Relaxed structures from a DFT study of the reaction O-SiH2(NHtBu)* + NH3 → O-SiH2(NH2)* + tBuNH2 (co-reactant's ligand exchange; following O-H* + SiH2(NHtBu)2 → O-SiH2(NHtBu)* + tBuNH2; the grafted Si is bonded to one O of the surface) on α-cristobalite SiO2(101) with 4.9 single silanols per nm²

They can include metastable forms and reference structures, such as a clean host or a free molecule. Learned potentials proposed many of the starting structures, and made any amorphous part.

A slab (C4H30N2O64Si33), relaxed in r2SCAN+rVV10 with the first 40 atoms held:
133
Lattice="12.8567 0 0 -2.0524 12.6918 0 0 0 25" pbc="T T F"
H 7.08 2.814 6
H 3.353 5.987 6
H -0.375 9.16 6
H 8.755 12.333 6
H 1.73 0.184 6.474
H 10.859 3.357 6.474
H 7.132 6.53 6.474
H 3.405 9.703 6.474
O 5.86 1.102 7.332
O 2.133 4.275 7.332
O 11.262 7.448 7.332
O 7.535 10.621 7.332
Si 6.589 2.542 7.355
Si 2.862 5.715 7.355
Si -0.866 8.888 7.355
Si 8.264 12.061 7.355
Si 2.254 0.295 7.843
O 9.267 0.518 7.774
Si 11.383 3.467 7.843
O 5.539 3.691 7.774
Si 7.656 6.64 7.843
O 1.812 6.864 7.774
Si 3.929 9.813 7.843
O 10.941 10.037 7.774
O 0 2.816 7.898
O 9.129 5.989 7.898
O 5.402 9.162 7.898
O 1.675 12.335 7.898
Si 5.232 0.017 8.345
O 2.383 1.84 8.29
Si 1.505 3.19 8.345
O 11.512 5.013 8.29
Si 10.634 6.363 8.345
O 7.785 8.186 8.29
Si 6.907 9.536 8.345
O 4.058 11.358 8.29
O 7.806 2.577 8.414
O 4.078 5.75 8.414
O 0.351 8.923 8.414
O 9.481 12.096 8.414
Si 9.109 1.723 8.847
Si 1.644 8.065 8.849
Si 10.779 11.239 8.847
O 10.408 2.679 8.863
Si 5.376 4.892 8.855
O 6.681 5.845 8.864
O 2.954 9.013 8.866
O -0.773 12.191 8.864
O 5.281 0.635 9.835
O 1.551 3.837 9.82
O 10.686 7.001 9.822
O 6.902 10.119 9.857
O 1.382 7.496 10.336
O 10.552 10.676 10.341
O 8.944 1.16 10.35
O 5.187 4.319 10.357
O 0.136 2.121 11.201
O 9.184 5.358 11.211
O 1.821 11.617 11.244
Si 4.636 0.351 11.283
Si 0.896 3.549 11.259
Si 10.009 6.752 11.254
Si 6.296 9.9 11.343
O 5.469 8.51 11.382
O 3.594 1.544 11.614
O -0.152 4.723 11.613
O 9.018 7.973 11.592
O 5.326 11.143 11.701
Si 9.446 1.393 11.871
Si 5.66 4.502 11.895
Si 1.915 7.644 11.855
Si -1.756 10.857 11.852
O 3.38 6.988 11.956
O -0.291 10.206 11.981
O 10.911 0.767 12.12
O 7.146 3.904 12.12
O 9.567 2.964 12.24
Si 8.685 4.31 12.342
O 5.756 6.053 12.328
O 2.057 9.189 12.309
O -1.618 12.415 12.262
O 5.789 0.392 12.42
Si 12.466 1.105 12.355
O 2.056 3.555 12.388
O 11.154 6.716 12.397
Si 4.872 7.413 12.422
O 7.488 9.908 12.439
Si 1.234 10.587 12.359
Si 3.366 2.674 12.749
O 8.388 0.657 12.834
O 4.639 3.67 12.84
Si -0.381 5.852 12.75
O 0.892 6.844 12.828
Si 8.827 9.072 12.77
O 10.078 10.093 12.838
Si 5.105 12.305 12.803
O -0.16 1.815 13.809
O 8.886 5.009 13.816
O 1.369 11.279 13.813
O 4.873 7.989 13.924
H 0.746 1.768 14.146
O 3.02 1.946 14.168
H 9.787 4.953 14.164
O -0.72 5.128 14.173
H 8.9 7.361 14.155
O 8.679 8.299 14.195
H 3.336 1.04 14.273
H -0.407 4.221 14.276
O 4.983 11.673 14.274
H 2.005 10.805 14.442
H 5.467 7.514 14.6
H 3.649 9.397 14.813
H 7.005 6.022 15.137
H 1.929 7.719 15.184
H 0.704 8.989 15.304
N 3.179 10.07 15.426
N 6.527 6.777 15.62
Si 4.196 11.454 15.677
H 7.222 7.493 15.801
C 1.443 8.418 15.868
H 3.348 12.631 15.987
H 6.198 6.415 16.506
C 2.476 9.34 16.513
H 0.92 7.836 16.629
H 3.969 7.784 16.657
H 1.1 10.983 16.844
H 5.206 11.291 16.752
C 3.473 8.5 17.316
C 1.785 10.355 17.418
H 4.236 9.13 17.779
H 2.509 11.003 17.921
H 2.962 7.943 18.105
H 1.213 9.84 18.19

A slab (C4H30N2O64Si33), relaxed in r2SCAN+rVV10 with the first 40 atoms held:
133
Lattice="12.8567 0 0 -2.0524 12.6918 0 0 0 25" pbc="T T F"
H 7.08 2.814 6
H 3.353 5.987 6
H -0.375 9.16 6
H 8.755 12.333 6
H 1.73 0.184 6.474
H 10.859 3.357 6.474
H 7.132 6.53 6.474
H 3.405 9.703 6.474
O 5.86 1.102 7.332
O 2.133 4.275 7.332
O 11.262 7.448 7.332
O 7.535 10.621 7.332
Si 6.589 2.542 7.355
Si 2.862 5.715 7.355
Si -0.866 8.888 7.355
Si 8.264 12.061 7.355
Si 2.254 0.295 7.843
O 9.267 0.518 7.774
Si 11.383 3.467 7.843
O 5.539 3.691 7.774
Si 7.656 6.64 7.843
O 1.812 6.864 7.774
Si 3.929 9.813 7.843
O 10.941 10.037 7.774
O 0 2.816 7.898
O 9.129 5.989 7.898
O 5.402 9.162 7.898
O 1.675 12.335 7.898
Si 5.232 0.017 8.345
O 2.383 1.84 8.29
Si 1.505 3.19 8.345
O 11.512 5.013 8.29
Si 10.634 6.363 8.345
O 7.785 8.186 8.29
Si 6.907 9.536 8.345
O 4.058 11.358 8.29
O 7.806 2.577 8.414
O 4.078 5.75 8.414
O 0.351 8.923 8.414
O 9.481 12.096 8.414
Si 9.108 1.723 8.849
Si 1.643 8.065 8.849
Si 10.778 11.239 8.846
O 10.409 2.678 8.863
Si 5.377 4.893 8.86
O 6.682 5.845 8.863
O 2.954 9.011 8.866
O -0.773 12.19 8.865
O 5.29 0.637 9.833
O 1.549 3.831 9.823
O 10.697 7.001 9.819
O 6.909 10.111 9.862
O 1.366 7.505 10.337
O 10.54 10.675 10.338
O 8.939 1.161 10.353
O 5.189 4.343 10.372
O 0.136 2.109 11.203
O 9.206 5.33 11.19
Si 10.017 6.732 11.245
O 1.825 11.6 11.208
Si 4.637 0.335 11.274
Si 0.898 3.536 11.262
Si 6.304 9.87 11.344
O 5.499 8.47 11.38
O 3.592 1.523 11.609
O -0.148 4.711 11.622
O 9.012 7.945 11.573
O 5.326 11.105 11.709
Si 11.093 10.847 11.847
Si 9.435 1.382 11.878
Si 5.654 4.509 11.918
O 3.37 6.989 11.928
Si 1.906 7.646 11.853
O -0.296 10.202 11.962
O 10.903 0.761 12.124
O 7.147 3.926 12.128
O 9.547 2.948 12.265
Si 8.691 4.313 12.346
O 2.044 9.19 12.322
Si 1.226 10.59 12.336
O -1.633 12.402 12.272
O 5.785 0.358 12.416
Si 12.459 1.097 12.358
O 2.059 3.536 12.388
O 5.725 6.05 12.394
O 11.16 6.709 12.389
Si 4.846 7.415 12.436
O 7.492 9.873 12.45
Si 3.368 2.65 12.748
O 8.382 0.624 12.834
O 4.641 3.643 12.842
Si -0.378 5.846 12.752
O 0.892 6.839 12.831
Si 8.839 9.037 12.756
O 10.081 10.066 12.833
Si 5.099 12.272 12.802
O -0.165 1.807 13.812
O 8.918 5.045 13.796
O 1.348 11.326 13.772
O 4.729 8.05 13.904
H 0.744 1.768 14.142
H 9.822 4.99 14.137
H 8.782 7.279 14.106
H 3.291 0.98 14.222
O 3.02 1.906 14.158
O -0.72 5.128 14.177
O 8.726 8.243 14.176
H -0.416 4.219 14.281
O 4.968 11.635 14.274
H 1.971 10.865 14.423
H 5.411 7.985 14.659
H 3.5 9.398 14.816
H 1.74 7.807 15.187
H 0.566 9.131 15.22
N 3.087 10.104 15.432
H 7.306 8.297 15.575
Si 4.2 11.41 15.685
C 1.255 8.544 15.831
N 6.4 8.01 15.94
H 3.447 12.625 16.077
H 6.517 7.103 16.376
C 2.296 9.438 16.503
H 0.674 8.006 16.581
H 6.122 8.663 16.663
H 5.235 11.132 16.716
H 0.985 11.152 16.719
H 3.706 7.818 16.776
C 1.607 10.508 17.344
C 3.205 8.576 17.383
H 3.962 9.186 17.881
H 2.331 11.135 17.872
H 0.97 10.039 18.094
H 2.623 8.065 18.153

A slab (C4H30N2O64Si33), relaxed in r2SCAN+rVV10 with the first 40 atoms held:
133
Lattice="12.8567 0 0 -2.0524 12.6918 0 0 0 25" pbc="T T F"
H 7.08 2.814 6
H 3.353 5.987 6
H -0.375 9.16 6
H 8.755 12.333 6
H 1.73 0.184 6.474
H 10.859 3.357 6.474
H 7.132 6.53 6.474
H 3.405 9.703 6.474
O 5.86 1.102 7.332
O 2.133 4.275 7.332
O 11.262 7.448 7.332
O 7.535 10.621 7.332
Si 6.589 2.542 7.355
Si 2.862 5.715 7.355
Si -0.866 8.888 7.355
Si 8.264 12.061 7.355
Si 2.254 0.295 7.843
O 9.267 0.518 7.774
Si 11.383 3.467 7.843
O 5.539 3.691 7.774
Si 7.656 6.64 7.843
O 1.812 6.864 7.774
Si 3.929 9.813 7.843
O 10.941 10.037 7.774
O 0 2.816 7.898
O 9.129 5.989 7.898
O 5.402 9.162 7.898
O 1.675 12.335 7.898
Si 5.232 0.017 8.345
O 2.383 1.84 8.29
Si 1.505 3.19 8.345
O 11.512 5.013 8.29
Si 10.634 6.363 8.345
O 7.785 8.186 8.29
Si 6.907 9.536 8.345
O 4.058 11.358 8.29
O 7.806 2.577 8.414
O 4.078 5.75 8.414
O 0.351 8.923 8.414
O 9.481 12.096 8.414
Si 9.108 1.722 8.849
Si 1.643 8.065 8.849
Si 10.778 11.239 8.846
O 10.409 2.678 8.863
Si 5.377 4.893 8.861
O 6.682 5.845 8.863
O 2.954 9.011 8.867
O -0.773 12.19 8.865
O 5.29 0.637 9.833
O 1.548 3.832 9.822
O 10.695 7.004 9.818
O 6.908 10.111 9.862
O 1.367 7.502 10.336
O 10.538 10.674 10.337
O 8.94 1.158 10.353
O 5.191 4.343 10.372
O 0.137 2.109 11.204
O 9.21 5.33 11.19
Si 10.019 6.732 11.246
O 1.826 11.602 11.208
Si 4.638 0.337 11.275
Si 0.899 3.537 11.262
Si 6.308 9.872 11.346
O 5.506 8.471 11.389
O 3.593 1.524 11.611
O -0.148 4.712 11.623
O 9.01 7.943 11.578
O 5.328 11.106 11.711
Si 11.096 10.846 11.844
Si 9.439 1.381 11.877
Si 5.658 4.51 11.918
O 3.374 6.987 11.925
Si 1.91 7.645 11.851
O -0.294 10.198 11.951
O 10.906 0.758 12.123
O 7.151 3.927 12.129
O 9.551 2.947 12.26
Si 8.695 4.312 12.347
O 2.047 9.189 12.315
Si 1.226 10.588 12.331
O -1.628 12.401 12.266
O 5.786 0.36 12.417
Si 12.462 1.095 12.357
O 2.061 3.54 12.387
O 5.729 6.051 12.393
O 11.165 6.715 12.386
Si 4.848 7.415 12.44
O 7.498 9.879 12.449
Si 3.369 2.654 12.749
O 8.385 0.624 12.833
O 4.644 3.645 12.841
Si -0.377 5.849 12.751
O 0.897 6.838 12.831
Si 8.843 9.04 12.756
O 10.086 10.066 12.833
Si 5.102 12.274 12.803
O -0.162 1.801 13.812
O 8.924 5.041 13.797
O 1.341 11.319 13.77
O 4.71 8.039 13.91
H 0.749 1.766 14.139
H 9.831 4.995 14.133
H 8.764 7.29 14.122
H 3.301 0.995 14.237
O 3.017 1.916 14.16
O -0.725 5.135 14.177
O 8.728 8.255 14.181
H -0.414 4.228 14.289
O 4.97 11.638 14.277
H 1.962 10.857 14.42
H 5.409 8.092 14.651
H 3.511 9.408 14.823
H 1.791 7.78 15.218
H 0.599 9.087 15.193
N 3.087 10.113 15.434
H 7.309 8.478 15.55
Si 4.159 11.454 15.67
C 1.282 8.524 15.833
N 6.382 8.296 15.929
H 3.369 12.667 15.99
H 6.445 7.475 16.52
H 6.118 9.075 16.521
C 2.296 9.448 16.505
H 0.691 7.996 16.583
H 0.95 11.139 16.671
H 5.167 11.245 16.746
H 3.737 7.864 16.823
C 1.575 10.52 17.317
C 3.209 8.618 17.411
H 2.281 11.171 17.842
H 3.946 9.251 17.913
H 0.937 10.052 18.068
H 2.626 8.105 18.179

A slab (C4H30N2O64Si33), relaxed in r2SCAN+rVV10 with the first 40 atoms held:
133
Lattice="12.8567 0 0 -2.0524 12.6918 0 0 0 25" pbc="T T F"
H 7.08 2.814 6
H 3.353 5.987 6
H -0.375 9.16 6
H 8.755 12.333 6
H 1.73 0.184 6.474
H 10.859 3.357 6.474
H 7.132 6.53 6.474
H 3.405 9.703 6.474
O 5.86 1.102 7.332
O 2.133 4.275 7.332
O 11.262 7.448 7.332
O 7.535 10.621 7.332
Si 6.589 2.542 7.355
Si 2.862 5.715 7.355
Si -0.866 8.888 7.355
Si 8.264 12.061 7.355
Si 2.254 0.294 7.843
O 9.266 0.518 7.774
Si 11.383 3.467 7.843
O 5.539 3.691 7.774
Si 7.656 6.64 7.843
O 1.812 6.864 7.774
Si 3.929 9.813 7.843
O 10.942 10.037 7.774
O 0 2.816 7.898
O 9.129 5.989 7.898
O 5.402 9.162 7.898
O 1.675 12.335 7.898
Si 5.232 0.017 8.345
O 2.383 1.84 8.29
Si 1.505 3.19 8.345
O 11.512 5.013 8.29
Si 10.634 6.363 8.345
O 7.785 8.186 8.29
Si 6.907 9.536 8.345
O 4.058 11.358 8.29
O 7.806 2.577 8.414
O 4.078 5.75 8.414
O 0.351 8.923 8.414
O 9.48 12.096 8.414
Si 9.105 1.721 8.844
Si 5.381 4.894 8.846
O 10.408 2.673 8.864
O 6.679 5.853 8.862
Si 1.649 8.064 8.854
O 2.953 9.018 8.865
Si 10.774 11.238 8.853
O -0.772 12.185 8.866
O 5.259 0.613 9.848
O 1.562 3.802 9.838
O 10.683 7.014 9.819
O 6.911 10.171 9.831
O 8.882 1.152 10.334
O 5.216 4.306 10.339
O 10.525 10.679 10.347
O 1.452 7.485 10.351
O 0.139 2.108 11.249
O 9.236 5.325 11.193
Si 4.616 0.388 11.31
Si 0.913 3.525 11.288
Si 10.023 6.738 11.257
O 5.455 8.548 11.289
Si 6.276 9.943 11.293
O 1.76 11.676 11.327
O 3.632 1.623 11.641
O -0.121 4.728 11.604
O 8.997 7.93 11.61
O 5.294 11.165 11.672
Si 9.444 1.362 11.835
Si 5.72 4.54 11.858
Si 1.931 7.665 11.886
Si 11.053 10.84 11.869
O 10.894 0.689 11.978
O -0.335 10.187 11.979
O 7.187 3.918 12.11
O 3.408 7.049 12.107
O 9.595 2.926 12.216
O 5.833 6.113 12.206
Si 8.738 4.287 12.338
O 2.04 9.222 12.301
O -1.665 12.383 12.323
O 5.779 0.411 12.443
Si 12.415 1.086 12.377
O 2.06 3.557 12.434
O 11.179 6.719 12.39
Si 4.945 7.45 12.367
O 7.456 9.921 12.397
Si 1.174 10.591 12.387
Si -0.362 5.845 12.748
O 8.396 0.643 12.83
Si 3.422 2.758 12.781
O 4.668 3.789 12.82
O 0.9 6.855 12.838
Si 8.766 9.048 12.758
Si 5.098 12.315 12.792
O 10.041 10.037 12.85
O 12.537 1.791 13.819
O 8.964 4.976 13.802
O 5.089 8.05 13.879
O 1.247 11.196 13.886
H 9.871 4.933 14.137
O 3.251 2.081 14.249
H -0.407 4.183 14.238
O -0.696 5.103 14.16
H 5.991 8.21 14.186
O 8.425 8.316 14.174
H 8.71 7.4 14.267
O 4.977 11.655 14.256
H 0.199 1.253 14.515
H 3.923 1.431 14.479
H 1.93 10.748 14.478
H 3.66 9.408 14.81
H -0.321 12.44 14.917
H 2.017 7.652 15.259
H 0.757 8.887 15.375
N 3.183 10.064 15.431
N 1.156 0.356 15.496
Si 4.142 11.494 15.639
H 3.24 12.66 15.841
H 1.785 1.011 15.943
C 1.524 8.351 15.938
H -1.332 12.479 16.211
C 2.538 9.319 16.545
H 1.034 7.769 16.72
H 4.102 7.828 16.677
H 5.101 11.438 16.768
H 1.107 10.914 16.881
C 3.587 8.533 17.334
C 1.832 10.326 17.448
H 4.33 9.201 17.774
H 2.545 11.013 17.916
H 3.117 7.966 18.141
H 1.305 9.808 18.249

A slab (H19NO64Si33), relaxed in r2SCAN+rVV10 with the first 40 atoms held:
117
Lattice="12.8567 0 0 -2.0524 12.6918 0 0 0 25" pbc="T T F"
H 7.08 2.814 6
H 3.353 5.987 6
H -0.375 9.16 6
H 8.755 12.333 6
H 1.73 0.184 6.474
H 10.859 3.357 6.474
H 7.132 6.53 6.474
H 3.405 9.703 6.474
O 5.86 1.102 7.332
O 2.133 4.275 7.332
O 11.262 7.448 7.332
O 7.535 10.621 7.332
Si 6.589 2.542 7.355
Si 2.862 5.715 7.355
Si -0.866 8.888 7.355
Si 8.264 12.061 7.355
Si 2.254 0.295 7.843
O 9.267 0.518 7.774
Si 11.383 3.467 7.843
O 5.539 3.691 7.774
Si 7.656 6.64 7.843
O 1.812 6.864 7.774
Si 3.929 9.813 7.843
O 10.941 10.037 7.774
O 0 2.816 7.898
O 9.129 5.989 7.898
O 5.402 9.162 7.898
O 1.675 12.335 7.898
Si 5.232 0.017 8.345
O 2.383 1.84 8.29
Si 1.505 3.19 8.345
O 11.512 5.013 8.29
Si 10.634 6.363 8.345
O 7.785 8.186 8.29
Si 6.907 9.536 8.345
O 4.058 11.358 8.29
O 7.806 2.577 8.414
O 4.078 5.75 8.414
O 0.351 8.923 8.414
O 9.481 12.096 8.414
Si 9.108 1.722 8.847
O 10.408 2.678 8.863
Si 5.377 4.891 8.854
O 6.679 5.848 8.864
Si 1.649 8.066 8.854
O 2.954 9.017 8.865
Si 10.777 11.238 8.852
O -0.774 12.19 8.864
O 5.269 0.635 9.833
O 1.538 3.831 9.823
O 10.668 7.01 9.82
O 6.903 10.163 9.834
O 8.934 1.153 10.347
O 10.546 10.674 10.348
O 5.188 4.309 10.351
O 1.443 7.506 10.357
O 0.11 2.137 11.226
O 9.174 5.359 11.205
Si 4.6 0.381 11.276
Si 0.877 3.564 11.264
Si 9.983 6.761 11.252
O 5.465 8.529 11.307
Si 6.261 9.942 11.296
O 1.754 11.662 11.251
O 3.581 1.596 11.588
O -0.157 4.758 11.602
O 8.976 7.973 11.588
O 5.266 11.163 11.652
Si 9.418 1.392 11.873
Si 5.659 4.512 11.888
Si 1.909 7.691 11.896
Si 11.057 10.853 11.874
O -0.329 10.221 12.035
O 10.881 0.768 12.134
O 7.138 3.917 12.134
O 3.381 7.071 12.121
O 9.544 2.962 12.233
O 5.762 6.08 12.261
O 2.028 9.243 12.329
O -1.668 12.413 12.281
O 5.749 0.41 12.415
Si 12.434 1.114 12.374
O 2.035 3.582 12.394
Si 8.681 4.319 12.353
O 11.136 6.745 12.387
Si 4.922 7.451 12.392
O 7.44 9.955 12.401
Si 1.194 10.634 12.382
Si 3.353 2.707 12.744
Si -0.4 5.881 12.744
O 8.351 0.648 12.824
O 4.618 3.712 12.837
O 0.865 6.885 12.838
Si 8.75 9.078 12.754
O 10.027 10.067 12.845
Si 5.059 12.308 12.782
O -0.193 1.82 13.828
O 8.908 5.019 13.811
O 1.355 11.345 13.826
O 5.065 8.071 13.893
H 3.316 1.04 14.234
H 0.712 1.774 14.169
O 3.017 1.955 14.15
H 9.813 4.975 14.152
O -0.745 5.151 14.16
H 5.964 8.191 14.226
O 8.412 8.332 14.16
O 4.921 11.647 14.232
H -0.423 4.249 14.277
H 8.708 7.419 14.257
H 1.969 10.88 14.461
H 3.297 9.132 14.955
N 3.134 10.001 15.457
Si 4.573 10.954 15.651
H 5.755 10.162 16.06
H 2.631 9.792 16.31
H 4.251 11.979 16.668

A slab (H19NO64Si33), relaxed in r2SCAN+rVV10 with the first 40 atoms held:
117
Lattice="12.8567 0 0 -2.0524 12.6918 0 0 0 25" pbc="T T F"
H 7.08 2.814 6
H 3.353 5.987 6
H -0.375 9.16 6
H 8.755 12.333 6
H 1.73 0.184 6.474
H 10.859 3.357 6.474
H 7.132 6.53 6.474
H 3.405 9.703 6.474
O 5.86 1.102 7.332
O 2.133 4.275 7.332
O 11.262 7.448 7.332
O 7.535 10.621 7.332
Si 6.589 2.542 7.355
Si 2.862 5.715 7.355
Si -0.866 8.888 7.355
Si 8.264 12.061 7.355
Si 2.254 0.295 7.843
O 9.267 0.518 7.774
Si 11.383 3.467 7.843
O 5.539 3.691 7.774
Si 7.656 6.64 7.843
O 1.812 6.864 7.774
Si 3.929 9.813 7.843
O 10.941 10.037 7.774
O 0 2.816 7.898
O 9.129 5.989 7.898
O 5.402 9.162 7.898
O 1.675 12.335 7.898
Si 5.232 0.017 8.345
O 2.383 1.84 8.29
Si 1.505 3.19 8.345
O 11.512 5.013 8.29
Si 10.634 6.363 8.345
O 7.785 8.186 8.29
Si 6.907 9.536 8.345
O 4.058 11.358 8.29
O 7.806 2.577 8.414
O 4.078 5.75 8.414
O 0.351 8.923 8.414
O 9.481 12.096 8.414
Si 9.108 1.722 8.849
Si 1.643 8.063 8.849
Si 10.781 11.239 8.849
O 10.409 2.677 8.862
Si 5.377 4.893 8.858
O 6.68 5.847 8.863
O 2.953 9.013 8.867
O -0.773 12.193 8.864
O 5.271 0.637 9.836
O 1.542 3.838 9.819
O 10.669 7.016 9.816
O 6.914 10.123 9.854
O 1.369 7.486 10.329
O 10.585 10.671 10.348
O 8.939 1.155 10.352
O 5.193 4.324 10.359
O 0.114 2.139 11.21
O 9.199 5.355 11.211
O 1.808 11.623 11.244
Si 4.62 0.361 11.282
Si 0.882 3.564 11.257
Si 10.004 6.759 11.256
Si 6.293 9.908 11.329
O 5.495 8.509 11.397
O 3.583 1.551 11.624
O -0.157 4.747 11.606
O 8.996 7.969 11.606
O 5.308 11.147 11.661
Si 1.923 7.627 11.842
Si 9.434 1.393 11.875
Si 5.665 4.519 11.9
O 3.385 6.963 11.909
Si -1.755 10.872 11.869
O 10.897 0.763 12.13
O 7.15 3.92 12.123
O -0.289 10.234 12.065
O 9.553 2.959 12.246
O 5.756 6.069 12.327
O 2.074 9.184 12.263
O -1.629 12.432 12.262
O 5.767 0.378 12.426
Si 12.45 1.12 12.363
O 2.046 3.573 12.38
Si 8.69 4.32 12.356
O 11.166 6.753 12.379
Si 4.854 7.415 12.421
O 7.478 9.939 12.44
Si 1.258 10.57 12.353
Si 3.357 2.699 12.747
Si -0.384 5.875 12.747
O 8.374 0.64 12.831
O 4.637 3.68 12.832
O 0.9 6.852 12.832
Si 8.816 9.084 12.764
O 10.064 10.104 12.837
Si 5.088 12.292 12.781
O -0.177 1.822 13.817
O 8.904 5.027 13.813
O 1.441 11.246 13.829
O 4.708 7.964 13.915
H 0.73 1.787 14.154
O 2.992 1.994 14.171
H 9.811 5.01 14.151
O -0.753 5.155 14.161
H 8.62 7.4 14.224
O 8.64 8.365 14.214
O 4.914 11.621 14.242
H 3.368 1.122 14.335
H -0.416 4.262 14.3
H 2.264 11.038 14.282
H 5.303 8.583 14.402
H 7.144 9.267 15.273
H 7.058 12.086 15.496
N 6.224 9.573 15.577
Si 5.838 11.253 15.553
H 5.963 9.066 16.411
H 5.009 11.528 16.746

A slab (H19NO64Si33), relaxed in r2SCAN+rVV10 with the first 40 atoms held:
117
Lattice="12.8567 0 0 -2.0524 12.6918 0 0 0 25" pbc="T T F"
H 7.08 2.814 6
H 3.353 5.987 6
H -0.375 9.16 6
H 8.755 12.333 6
H 1.73 0.184 6.474
H 10.859 3.357 6.474
H 7.132 6.53 6.474
H 3.405 9.703 6.474
O 5.86 1.102 7.332
O 2.133 4.275 7.332
O 11.262 7.448 7.332
O 7.535 10.621 7.332
Si 6.589 2.542 7.355
Si 2.862 5.715 7.355
Si -0.866 8.888 7.355
Si 8.264 12.061 7.355
Si 2.254 0.295 7.843
O 9.267 0.518 7.774
Si 11.383 3.467 7.843
O 5.539 3.691 7.774
Si 7.656 6.64 7.843
O 1.812 6.864 7.774
Si 3.929 9.813 7.843
O 10.941 10.037 7.774
O 0 2.816 7.898
O 9.129 5.989 7.898
O 5.402 9.162 7.898
O 1.675 12.335 7.898
Si 5.232 0.017 8.345
O 2.383 1.84 8.29
Si 1.505 3.19 8.345
O 11.512 5.013 8.29
Si 10.634 6.363 8.345
O 7.785 8.186 8.29
Si 6.907 9.536 8.345
O 4.058 11.358 8.29
O 7.806 2.577 8.414
O 4.078 5.75 8.414
O 0.351 8.923 8.414
O 9.481 12.096 8.414
Si 9.108 1.722 8.846
Si 10.778 11.239 8.847
O 10.409 2.677 8.863
Si 5.378 4.893 8.853
O 6.68 5.848 8.863
Si 1.643 8.063 8.854
O 2.953 9.013 8.865
O -0.773 12.19 8.865
O 5.27 0.625 9.842
O 1.553 3.824 9.827
O 10.678 7.023 9.813
O 6.917 10.124 9.853
O 8.935 1.154 10.346
O 1.387 7.495 10.342
O 10.539 10.681 10.341
O 5.205 4.31 10.352
O 0.154 2.09 11.207
O 9.235 5.337 11.192
Si 4.651 0.353 11.304
Si 0.906 3.523 11.267
Si 10.027 6.747 11.254
Si 6.313 9.92 11.337
O 1.838 11.62 11.305
O 5.502 8.53 11.415
O 3.607 1.544 11.646
O -0.142 4.692 11.632
O 9.006 7.939 11.621
O 5.342 11.165 11.675
Si -1.745 10.832 11.845
Si 9.46 1.382 11.859
Si 5.709 4.526 11.878
O 3.407 6.97 11.919
Si 1.937 7.624 11.861
O -0.281 10.174 11.931
O 10.919 0.726 12.076
O 7.186 3.911 12.1
O 9.601 2.948 12.229
Si 12.466 1.071 12.348
Si 8.729 4.304 12.339
O 5.796 6.078 12.282
O 2.058 9.168 12.324
O -1.601 12.386 12.287
O 5.81 0.4 12.432
O 2.065 3.514 12.398
O 11.195 6.731 12.369
Si 4.881 7.415 12.425
O 7.511 9.938 12.433
Si 1.231 10.549 12.37
O 8.409 0.656 12.838
Si 3.419 2.707 12.753
O 4.683 3.704 12.833
Si -0.365 5.844 12.751
O 0.928 6.805 12.832
Si 8.833 9.065 12.771
O 10.101 10.06 12.839
Si 5.122 12.304 12.802
O -0.211 1.781 13.809
O 8.935 5.007 13.798
O 4.776 7.898 13.941
O 1.321 11.145 13.874
H 1.141 12.079 14.013
H 9.843 5 14.136
H 0.653 1.682 14.225
O 3.165 1.989 14.204
O -0.747 5.138 14.171
H 8.622 7.39 14.233
O 8.641 8.354 14.223
H -0.43 4.237 14.302
O 4.984 11.652 14.264
H 5.315 8.574 14.419
H 3.813 2.149 14.893
H 7.137 9.244 15.317
N 6.214 9.562 15.599
Si 5.869 11.252 15.581
H 7.12 12.042 15.551
H 5.919 9.053 16.421
H 5.044 11.548 16.772
